Relaxed surfaces of SiHg2S4 (I-42m)

Miller indices refer to the conventional cell with roughly a = 6.3 Å, c = 8.9 Å. A slab's termination, or an adsorbate's site, needn't be the most stable one. Unless it was free, the lattice is the bulk crystal's, which may come from another functional.

A (001) slab (8 Hg, 16 S and 4 Si atoms), relaxed in r2SCAN+rVV10 with the first 14 atoms held:
28
Lattice="6.3475 0 0 0 6.3475 0 0 0 28.6149" pbc="T T F"
S 4.436 1.911 11.113
S 1.911 4.436 11.113
Hg 3.174 0 12.286
Hg 0 3.174 12.286
Si 3.174 3.174 12.286
S 1.911 1.911 13.458
S 4.436 4.436 13.458
S 5.085 1.263 15.157
S 1.263 5.085 15.157
Si 0 0 16.329
Hg 3.174 0 16.329
Hg 0 3.174 16.329
S 1.263 1.263 17.502
S 5.085 5.085 17.502
S 5.093 1.254 6.924
S 1.254 5.093 6.924
Si 0 0 8.128
Hg 3.174 0 8.133
Hg 0 3.174 8.133
S 1.262 1.262 9.328
S 5.086 5.086 9.328
S 4.436 1.912 19.287
S 1.912 4.436 19.287
Hg 3.174 0 20.482
Hg 0 3.174 20.482
Si 3.174 3.174 20.487
S 1.919 1.919 21.69
S 4.428 4.428 21.69

A (114) slab (12 Hg, 24 S and 6 Si atoms), relaxed in r2SCAN+rVV10 with the first 14 atoms held:
42
Lattice="8.9767 0 0 4.4883 9.8452 0 0 0 24.7612" pbc="T T F"
S 2.703 1.179 10.757
S 6.274 1.179 10.757
Hg 2.244 3.707 10.904
Hg 6.732 3.707 10.904
Si 4.488 1.661 11.826
S 8.977 4.606 11.785
S 4.488 3.77 12.161
S 6.274 6.932 12.6
S 11.679 6.932 12.6
Hg 6.732 9.46 12.747
Hg 11.221 9.46 12.747
S 4.488 0.514 13.628
Si 4.488 7.413 13.669
S 4.488 9.523 14.005
S 6.235 9.212 6.997
S 11.718 9.212 6.997
Hg 2.898 1.39 7.57
Hg 6.079 1.39 7.57
Si 8.977 0.171 7.938
S 4.488 3.094 7.87
S 8.977 2.199 8.178
S 7.209 5.235 8.853
S 10.744 5.235 8.853
Hg 6.295 7.446 9.326
Hg 11.659 7.446 9.326
Si 8.977 5.83 9.975
S 4.488 8.969 9.951
S 8.977 7.905 10.171
S 1.802 2.736 14.592
S 7.175 2.736 14.592
Hg 2.401 5.171 14.606
Hg 6.576 5.171 14.606
Si 8.977 3.39 15.489
S 4.488 6.323 15.527
S 8.977 5.467 15.804
S 7.214 8.518 16.443
S 10.739 8.518 16.443
Hg 1.674 0.797 16.822
Hg 7.303 0.797 16.822
Si 8.977 9.533 16.781
S 8.977 2.394 17.524
S 4.488 1.533 17.563

A (001) slab (12 Hg, 24 S and 6 Si atoms), relaxed in r2SCAN+rVV10 with the first 14 atoms held:
42
Lattice="6.3475 0 0 0 6.3475 0 0 0 36.7014" pbc="T T F"
S 5.085 1.263 15.157
S 1.263 5.085 15.157
Si 0 0 16.329
Hg 3.174 0 16.329
Hg 0 3.174 16.329
S 1.263 1.263 17.502
S 5.085 5.085 17.502
S 4.436 1.911 19.2
S 1.911 4.436 19.2
Hg 3.174 0 20.372
Hg 0 3.174 20.372
Si 3.174 3.174 20.372
S 1.911 1.911 21.545
S 4.436 4.436 21.545
S 5.093 1.254 6.776
S 1.254 5.093 6.776
Si 0 0 7.98
Hg 3.174 0 7.984
Hg 0 3.174 7.984
S 1.262 1.262 9.18
S 5.086 5.086 9.18
S 4.435 1.913 10.967
S 1.913 4.435 10.967
Hg 3.174 0 12.166
Hg 0 3.174 12.166
Si 3.174 3.174 12.163
S 1.915 1.915 13.364
S 4.433 4.433 13.364
S 5.088 1.259 23.337
S 1.259 5.088 23.337
Si 0 0 24.538
Hg 3.174 0 24.536
Hg 0 3.174 24.536
S 1.261 1.261 25.734
S 5.087 5.087 25.734
S 4.436 1.912 27.521
S 1.912 4.436 27.521
Hg 3.174 0 28.718
Hg 0 3.174 28.718
Si 3.174 3.174 28.722
S 1.919 1.919 29.925
S 4.428 4.428 29.925
